Relaxed structures from a DFT study of Al substituting for Ni at the Σ11 (113)[1-10] symmetric tilt grain boundary in fluorite NiSi2

They can include metastable forms and reference structures, such as a clean host or a free molecule. Learned potentials proposed many of the starting structures, and made any amorphous part.

A slab (AlNi41Si84), relaxed in r2SCAN with the first 21 atoms held:
126
Lattice="5.7128 -6.3158 0 5.7128 6.3158 0 0 0 35.05" pbc="T T F"
Ni 3.911 -2.376 16.39
Ni 7.72 -2.376 16.39
Ni 5.816 3.94 16.39
Si 3.719 -0.104 16.989
Si 7.528 -0.104 16.989
Si 5.624 6.212 16.989
Si 3.239 -3.394 18.323
Si 7.047 -3.394 18.323
Si 5.179 -1.893 18.329
Si 8.988 -1.893 18.329
Ni 1.791 0.472 18.328
Ni 5.599 0.472 18.328
Ni 9.408 0.472 18.328
Si 5.143 2.922 18.323
Si 7.084 4.423 18.329
Si 3.718 -0.099 19.673
Si 7.527 -0.099 19.673
Si 5.623 6.217 19.673
Ni 3.9 -2.373 20.252
Ni 7.709 -2.373 20.252
Ni 5.804 3.943 20.252
Si 5.75 -2.818 6.495
Si 3.846 3.498 6.495
Si 7.654 3.498 6.495
Ni 1.942 -0.485 6.908
Ni 5.75 -0.485 6.908
Ni 9.559 -0.485 6.908
Si 1.936 1.873 7.082
Si 5.745 1.873 7.083
Si 9.553 1.873 7.083
Si 5.751 -6.232 7.938
Si 3.847 0.083 7.938
Si 7.656 0.084 7.938
Ni 5.746 -3.96 8.574
Ni 3.842 2.356 8.575
Ni 7.65 2.356 8.574
Si 1.94 -1.662 8.81
Si 5.749 -1.663 8.81
Si 9.557 -1.662 8.81
Si 3.842 -3.408 9.694
Si 7.65 -3.408 9.694
Si 5.746 2.908 9.694
Ni 3.845 -1.093 10.037
Ni 7.654 -1.093 10.037
Ni 5.75 5.223 10.037
Si 5.742 -5.145 10.488
Si 3.838 1.171 10.488
Si 7.646 1.171 10.488
Si 1.941 -0.554 11.231
Si 5.749 -0.554 11.231
Si 9.558 -0.554 11.231
Ni 1.931 1.722 11.745
Ni 5.74 1.722 11.745
Ni 9.548 1.722 11.745
Si 3.851 -2.288 12.03
Si 7.659 -2.288 12.03
Si 5.755 4.028 12.031
Si 5.74 -4.033 12.956
Si 3.836 2.282 12.956
Si 7.644 2.282 12.956
Ni 1.946 -1.727 13.213
Ni 5.755 -1.727 13.213
Ni 9.563 -1.727 13.213
Si 1.932 0.531 13.733
Si 5.741 0.531 13.733
Si 9.549 0.531 13.732
Si 3.847 -1.198 14.478
Si 7.655 -1.198 14.478
Si 5.751 5.118 14.478
Ni 5.734 -5.241 14.959
Ni 3.83 1.075 14.96
Ni 7.639 1.075 14.959
Si 5.787 -2.893 15.271
Si 3.883 3.423 15.271
Si 7.692 3.423 15.271
Si 1.905 1.607 16.232
Si 5.714 1.607 16.232
Si 9.522 1.607 16.231
Si 1.896 1.611 20.423
Si 5.708 1.612 20.423
Si 9.515 1.612 20.423
Si 5.776 -2.89 21.381
Si 3.872 3.43 21.382
Si 7.68 3.425 21.38
Ni 5.723 -5.232 21.7
Ni 3.822 1.087 21.696
Ni 7.634 1.084 21.7
Si 3.833 -1.193 22.173
Si 7.645 -1.192 22.165
Si 5.733 5.124 22.165
Si 1.924 0.538 22.928
Si 5.734 0.537 22.929
Si 9.541 0.548 22.942
Ni 1.923 -1.721 23.421
Ni 5.749 -1.721 23.422
Ni 9.549 -1.718 23.434
Si 5.723 -4.018 23.7
Si 3.825 2.287 23.703
Si 7.638 2.299 23.7
Si 7.645 -2.272 24.623
Si 3.836 -2.238 24.63
Si 5.742 4.043 24.622
Ni 1.91 1.737 24.902
Ni 5.741 1.734 24.904
Ni 9.537 1.779 24.927
Si 1.907 -0.542 25.406
Si 5.762 -0.546 25.407
Si 9.547 -0.52 25.398
Si 5.718 -5.125 26.188
Si 7.651 1.191 26.19
Si 3.826 1.276 26.188
Ni 3.834 -0.985 26.533
Ni 7.675 -1.096 26.585
Ni 5.709 5.222 26.58
Si 7.622 -3.395 26.962
Si 3.831 -3.32 27.039
Si 5.755 2.923 26.96
Si 5.73 -1.551 28.016
Si 1.928 -1.548 28.024
Ni 5.742 -3.889 28.056
Si 9.546 -1.366 28.131
Ni 7.633 2.429 28.059
Al 3.834 2.415 28.519
Si 5.758 -6.154 28.589
Si 7.619 0.163 28.587
Si 3.831 -0.132 28.686
